Relaxed surfaces of S5CuBPt3 (P2221)

Miller indices refer to the conventional cell with roughly a = 4.9 Å, b = 27.3 Å, c = 5.0 Å. A slab's termination, or an adsorbate's site, needn't be the most stable one. Unless it was free, the lattice is the bulk crystal's, which may come from another functional.

A (010) slab (4 B, 4 Cu, 12 Pt and 20 S atoms), relaxed in r2SCAN:
40
Lattice="4.8995 0 0 0 5.0269 0 0 0 41.5576" pbc="T T F"
S 1.942 2.719 6.867
Cu 0.628 1.652 8.288
B 2.232 3.34 8.469
S 1.163 4.719 9.32
S 3.792 2.687 9.376
Cu 2.401 1.233 10.398
B 4.86 3.786 10.571
S 1.095 2.601 11.637
S 3.761 4.963 11.632
Pt 4.887 1.261 13.187
Pt 2.441 3.767 13.168
S 1.206 2.531 14.686
S 3.685 5 14.686
Pt 2.446 1.251 16.196
Pt 4.897 3.767 16.22
S 3.667 0.001 17.733
S 1.228 2.506 17.733
Pt 4.898 1.253 19.256
Pt 2.449 3.765 19.256
S 1.227 2.508 20.779
S 3.673 5.022 20.779
Pt 2.451 1.252 22.302
Pt 0.001 3.766 22.301
S 1.233 2.515 23.825
S 3.671 5.019 23.825
Pt 0.002 1.254 25.338
Pt 2.454 3.765 25.361
S 3.694 0.017 26.871
S 1.215 2.486 26.871
Pt 2.459 1.254 28.39
Pt 0.013 3.774 28.371
S 3.805 0.087 29.92
S 1.139 2.45 29.926
B 0.039 1.273 30.987
Cu 2.498 3.747 31.159
S 1.107 0.173 32.182
S 3.737 2.206 32.237
B 2.667 0.826 33.088
Cu 4.272 4.165 33.27
S 2.958 0.205 34.69

A (150) slab (12 B, 12 Cu, 36 Pt and 60 S atoms), relaxed in r2SCAN:
120
Lattice="5.0269 0 0 0 36.7081 0 0 0 24.4086" pbc="T T F"
S 4.75 20.387 7.017
S 4.917 14.264 7.076
S 4.677 17.313 7.05
S 2.558 24.393 7.251
Pt 3.526 22.377 7.44
S 4.907 28.298 7.491
Pt 3.883 26.283 7.648
B 3.936 18.888 7.677
S 0.455 10.561 7.843
B 4.129 15.683 7.815
S 2.548 32.198 7.758
Pt 3.575 30.184 7.903
Cu 4.216 12.377 8.02
S 4.925 36.092 7.988
S 2.537 3.271 8.203
Pt 3.885 34.083 8.155
Pt 3.601 1.283 8.398
S 0.175 6.981 8.423
Cu 4.133 8.915 8.441
Pt 3.927 5.098 8.528
S 2.434 18.9 8.73
Cu 1.115 17.061 8.816
Pt 1.256 20.908 8.837
Cu 1.166 13.837 9.004
S 5.021 22.805 9.038
S 2.77 15.547 9.104
Pt 1.146 24.813 9.06
S 2.424 26.713 9.279
Pt 1.278 28.722 9.312
B 1.262 10.554 9.527
S 5.024 30.619 9.534
S 2.562 12.063 9.56
Pt 1.152 32.623 9.578
S 2.326 8.875 9.713
S 2.445 34.515 9.792
Pt 1.293 36.52 9.809
B 1.302 7.236 9.902
S 0.039 1.711 10.029
Pt 1.204 3.704 10.049
S 2.466 5.666 10.115
S 4.898 17.136 10.676
Pt 3.663 19.145 10.746
S 4.805 13.944 10.833
B 3.736 15.572 10.81
S 2.499 21.158 10.786
Pt 3.788 23.079 10.966
S 0.07 10.791 11.096
B 3.806 12.258 11.061
S 4.962 25.08 11.058
Pt 3.653 26.988 11.226
S 2.481 28.989 11.309
Cu 3.798 8.949 11.415
Pt 3.787 30.902 11.477
S 0.334 7.329 11.641
S 4.962 32.903 11.568
Pt 3.66 34.818 11.747
S 2.478 0.113 11.799
Pt 3.808 2.007 11.936
Cu 3.773 5.766 11.894
S 0.038 3.953 12.102
S 2.551 15.666 12.306
Cu 1.259 13.853 12.514
Pt 1.294 17.612 12.472
S 4.991 19.505 12.61
Pt 1.146 21.509 12.661
S 2.848 12.29 12.768
S 2.449 23.424 12.841
Pt 1.273 25.425 12.932
Cu 1.284 10.669 12.994
S 4.994 27.338 13.1
Pt 1.139 29.339 13.182
B 1.293 7.36 13.347
S 2.584 8.828 13.313
S 2.448 31.247 13.351
Pt 1.274 33.247 13.442
B 1.223 4.046 13.598
S 2.291 5.675 13.575
S 5.012 35.169 13.623
Pt 1.149 0.474 13.663
S 2.384 2.483 13.732
S 4.979 13.952 14.294
Pt 3.717 15.915 14.36
S 2.553 17.908 14.38
B 3.815 12.383 14.506
Pt 3.806 19.807 14.6
S 4.958 21.812 14.617
S 4.839 10.743 14.696
S 0.048 7.555 14.849
Pt 3.666 23.704 14.831
B 3.776 9.064 14.882
S 2.51 25.708 14.875
Pt 3.792 27.605 15.097
S 4.937 29.614 15.13
S 0.257 4.072 15.304
Pt 3.66 31.514 15.348
Cu 3.68 5.782 15.404
S 2.508 33.521 15.371
Cu 3.629 2.558 15.592
Pt 3.769 35.419 15.572
S 4.948 0.719 15.678
Pt 1.413 14.521 15.88
Cu 1.619 10.703 15.968
S 2.688 12.638 15.986
Pt 1.088 18.335 16.01
S 0.024 16.348 16.205
Pt 1.371 22.243 16.254
Cu 1.703 7.241 16.389
S 2.412 20.235 16.421
Pt 1.061 26.143 16.506
B 1.615 3.936 16.594
S 2.969 9.058 16.565
B 1.423 0.731 16.732
S 0.035 24.129 16.651
Pt 1.369 30.044 16.761
S 2.393 28.029 16.917
Pt 1.013 33.95 16.969
S 0.045 31.933 17.158
S 2.403 5.354 17.333
S 2.164 2.306 17.358
S 2.236 35.94 17.392

A (151) slab (16 B, 16 Cu, 48 Pt and 80 S atoms), relaxed in r2SCAN with the first 73 atoms held:
160
Lattice="7.0197 0 0 3.0595 32.4825 0 0 0 25.5312" pbc="T T F"
Cu 5.849 8.982 10.745
Pt 4.05 12.198 10.724
Pt 7.559 12.227 10.743
S 3.813 28.491 10.723
B 2.34 9.049 10.788
S 7.345 28.46 10.772
Pt 2.25 15.699 10.886
Pt 5.759 15.721 10.901
B 0.63 6.177 11.029
Cu 4.14 6.158 11.017
Pt 3.959 19.223 11.063
Pt 7.469 19.224 11.064
Pt 2.16 22.734 11.232
Pt 5.669 22.734 11.232
B 2.43 3.298 11.266
Cu 5.94 3.317 11.278
S 7.746 9.989 11.34
S 3.953 9.942 11.413
Pt 7.379 26.236 11.395
Pt 3.869 26.258 11.409
B 0.72 0.426 11.508
S 2.222 7.225 11.467
Cu 4.23 0.493 11.551
Pt 5.579 29.731 11.553
Pt 9.089 29.76 11.572
S 0.859 4.366 11.727
S 3.996 16.992 11.719
S 7.522 16.995 11.715
S 6.057 7.012 11.8
S 2.273 1.494 12.006
S 4 4.162 12.045
S 3.917 24.021 12.048
S 7.422 24.012 12.062
S 6.186 1.324 12.271
S 3.864 31.121 12.276
S 7.294 30.967 12.515
S 4.065 12.54 13.016
S 7.634 12.529 13.033
S 4.003 19.557 13.364
S 7.516 19.558 13.361
Cu 2.43 7.087 13.698
B 5.94 7.154 13.741
Pt 4.14 10.332 13.696
Pt 7.649 10.303 13.677
S 3.926 26.565 13.725
S 7.413 26.596 13.676
Pt 5.849 13.804 13.839
Pt 2.34 13.826 13.854
Cu 0.72 4.263 13.97
B 4.23 4.282 13.982
Pt 4.05 17.329 14.017
Pt 7.559 17.328 14.016
Cu 2.52 1.422 14.231
B 6.03 1.403 14.219
Pt 2.25 20.839 14.185
Pt 5.759 20.839 14.185
S 4.326 8.094 14.293
Pt 3.959 24.341 14.348
S 5.822 5.33 14.42
S 7.553 8.047 14.366
Pt 7.469 24.363 14.362
Pt 9.179 27.836 14.506
Pt 5.669 27.865 14.524
B 7.379 31.013 14.461
Cu 3.869 31.08 14.503
S 4.459 2.471 14.68
S 4.103 15.1 14.668
S 7.596 15.097 14.672
S 2.637 5.117 14.753
S 0.58 2.267 14.998
S 4.002 22.117 15.015
S 7.517 22.126 15.001
S 8.933 32.082 14.959
S 3.505 7.125 6.697
S 7.409 16.335 7.136
S 3.954 16.377 7.11
S 3.847 23.305 7.529
S 7.371 23.307 7.522
S 7.225 30.34 7.793
Pt 4.156 14.306 7.864
Pt 7.067 14.271 7.902
S 3.74 30.306 7.867
B 3.75 8.259 8.022
Pt 2.172 17.556 8.022
Pt 5.687 17.64 7.963
S 5.427 9.174 8.324
B 5.464 11.012 8.333
S 7.042 11.929 8.29
S 3.969 12.015 8.267
Pt 3.836 21.189 8.253
Pt 7.457 21.192 8.254
Pt 9.116 24.587 8.349
Pt 5.608 24.57 8.36
Cu 2.012 11.14 8.539
Pt 3.808 28.165 8.538
Cu 3.925 6.126 8.584
Cu 7.255 8.03 8.603
Pt 7.285 28.218 8.562
Pt 5.471 31.597 8.695
Pt 8.999 31.579 8.671
S 3.91 18.901 8.756
S 7.455 18.898 8.761
S 5.661 3.383 8.857
S 2.234 8.974 8.875
B 4.15 2.335 9.111
Cu 0.601 2.453 9.07
S 3.853 25.892 9.099
S 7.356 25.914 9.08
S 4.197 0.536 9.239
S 7.222 5.916 9.185
S 2.632 3.361 9.326
B 5.459 5.22 9.428
S 0.639 0.34 9.584
S 4.02 14.429 10.128
S 7.498 14.434 10.114
S 3.913 21.44 10.465
S 7.426 21.439 10.468
S 7.463 29.245 15.232
S 5.816 31.908 15.179
S 3.904 29.083 15.427
S 4.163 10.588 16.002
S 7.676 10.613 15.986
S 4.074 17.689 16.326
S 7.574 17.692 16.324
Pt 0.804 8.32 16.55
Pt 4.053 8.257 16.529
S 4.074 24.76 16.649
B 2.45 5.197 16.726
Pt 5.916 11.94 16.719
Pt 2.409 11.971 16.672
S 7.595 24.757 16.653
Cu 5.904 5.032 16.903
Pt 4.143 15.378 16.861
Pt 7.596 15.385 16.863
B 0.771 2.336 16.969
Pt 2.312 19.039 17.03
Pt 5.821 19.048 17.026
Cu 4.383 2.474 17.109
S 0.85 6.157 17.219
Pt 7.585 22.45 17.194
Pt 4.056 22.451 17.2
B 5.667 32.043 17.172
Pt 5.856 26.133 17.31
Pt 9.344 26.123 17.345
S 3.991 6.168 17.405
B 4.026 29.164 17.378
Cu 9.054 31.888 17.388
S 2.359 3.414 17.48
S 4.163 13.232 17.537
S 7.665 13.238 17.527
Cu 7.615 29.416 17.568
S 0.984 0.538 17.687
S 6.345 3.105 17.897
S 4.063 20.31 17.883
S 7.579 20.311 17.875
S 4.088 0.413 18.006
S 5.537 30.262 17.985
S 4.12 27.43 18.195
S 7.595 27.282 18.313
S 9.587 29.967 18.278

A (121) slab (16 B, 16 Cu, 48 Pt and 80 S atoms), relaxed in r2SCAN with the first 58 atoms held:
160
Lattice="7.0197 0 0 -0.1801 28.2238 0 0 0 27.8138" pbc="T T F"
Pt 6.03 9.89 11.446
Pt 2.52 9.915 11.453
S 6.237 2.8 11.642
S 0.635 24.025 11.599
S 0.757 11.379 11.831
S 4.283 11.38 11.826
Pt 0.72 19.181 12.02
Pt 4.23 19.207 12.027
B 2.43 27.33 12.301
Cu 5.94 27.352 12.307
S 1.039 0.265 12.403
Pt 0.81 6.514 12.391
Pt 4.32 6.548 12.4
S 0.764 14.33 12.588
S 4.276 14.33 12.585
S 4.18 0.171 12.769
Pt 2.52 15.805 12.965
Pt 6.03 15.805 12.965
S 4.277 17.283 13.336
Cu 2.61 3.468 13.42
B 6.12 3.544 13.44
S 0.762 17.279 13.352
B 0.72 24.679 13.432
Cu 4.23 24.756 13.451
S 2.273 25.85 13.57
S 4.506 4.611 13.669
S 0.714 4.589 13.753
Pt 0.81 12.419 13.907
Pt 4.32 12.418 13.907
S 6.186 25.772 13.874
S 0.754 20.239 14.073
S 4.286 20.224 14.129
S 0.826 7.559 14.46
S 4.394 7.553 14.48
Pt 2.52 21.676 14.472
Pt 6.03 21.71 14.481
Cu 0.9 0.871 14.565
B 4.41 0.894 14.571
S 6.002 2.026 14.658
S 0.805 23.223 14.722
Pt 2.61 9.017 14.845
Pt 6.12 9.043 14.851
S 2.817 1.928 15.04
S 4.235 23.152 14.998
S 0.863 10.508 15.225
S 4.357 10.506 15.23
Pt 0.81 18.334 15.425
Pt 4.32 18.309 15.419
Cu 2.52 26.48 15.705
B 6.03 26.458 15.699
Pt 4.41 5.642 15.79
Pt 0.9 5.675 15.798
S 4.459 27.617 15.802
S 0.856 13.458 15.983
S 4.363 13.457 15.986
S 0.58 27.523 16.168
Pt 2.61 14.932 16.363
Pt 6.12 14.933 16.363
S 5.829 3.816 7.461
S 0.558 22.073 7.456
S 4.073 22.071 7.538
S 4.181 9.234 7.749
S 0.801 9.25 7.74
S 0.57 25.063 7.772
Pt 2.301 23.516 7.857
Pt 5.836 23.525 7.852
Pt 2.491 10.796 7.981
Cu 0.696 2.905 8.125
Pt 5.992 13.882 8.112
S 2.75 3.828 8.209
S 4.038 25.094 8.166
B 4.471 2.992 8.266
Pt 5.999 10.569 8.298
S 0.615 12.206 8.455
S 4.358 12.198 8.458
S 4.398 1.094 8.653
Pt 0.668 20.25 8.748
Pt 4.109 20.187 8.732
Pt 1.007 7.499 9.085
Pt 3.985 7.483 9.108
Cu 2.499 0.156 9.209
S 0.613 15.214 9.212
S 4.328 15.211 9.214
S 0.498 1.118 9.436
Pt 2.467 16.687 9.469
B 5.824 0.283 9.557
Cu 5.94 4.242 9.713
Pt 5.977 16.731 9.769
S 0.744 18.186 9.908
S 4.18 18.174 9.93
Cu 0.624 25.535 9.919
B 4.111 25.585 9.981
B 2.499 4.408 10.055
S 5.712 26.763 10.139
S 0.876 5.439 10.233
S 4.101 5.454 10.351
Pt 0.767 13.286 10.516
Pt 4.23 13.283 10.516
S 2.552 26.631 10.497
S 4.171 21.129 10.739
S 0.685 21.115 10.801
Cu 4.406 1.594 10.923
S 0.796 8.423 11.127
S 4.249 8.442 11.122
Pt 2.429 22.597 11.069
Pt 5.938 22.563 11.053
B 0.867 1.799 11.232
S 2.48 2.859 11.26
S 4.225 24.13 11.302
S 0.863 16.413 16.686
S 4.353 16.401 16.689
B 2.707 2.636 16.834
Cu 6.22 2.562 16.818
Cu 0.794 23.913 16.84
B 4.302 23.854 16.821
S 1.101 3.721 17.033
S 5.865 25.012 16.998
S 4.323 3.706 17.128
Pt 0.91 11.543 17.296
Pt 4.344 11.542 17.297
S 2.745 24.912 17.256
S 0.871 19.376 17.533
S 4.323 19.395 17.468
Pt 2.605 20.896 17.807
S 0.948 6.615 17.915
S 4.365 6.629 17.886
Pt 6.099 20.837 17.851
B 1.028 -0.003 18.024
S 2.638 1.148 18.05
Cu 4.355 28.162 18.044
Pt 6.162 8.062 18.062
S 4.386 22.38 18.104
Pt 2.651 8.111 18.377
S 0.81 22.278 18.379
S 6.467 1.066 18.539
S 0.794 9.603 18.606
S 4.505 9.604 18.598
Pt 1.048 17.361 18.71
Pt 4.188 17.382 18.696
Pt 0.983 4.638 19.145
Pt 4.52 4.697 19.139
B 2.682 25.705 19.102
Cu 6.149 25.527 19.314
S 1.06 26.831 19.291
S 0.767 12.629 19.353
S 4.51 12.627 19.35
Pt 6.146 14.263 19.5
Pt 6.15 10.95 19.696
S 4.19 26.646 19.662
Pt 2.639 14.044 19.819
B 6.552 2.313 19.931
B 0.794 23.421 19.859
Cu 2.958 2.236 19.965
S 4.33 15.604 20.045
Cu 4.438 23.472 20.014
S 0.944 15.588 20.059
S 2.374 24.271 20.393
S 4.943 2.947 20.606
S 1.018 2.962 20.751
S 6.409 23.832 20.877
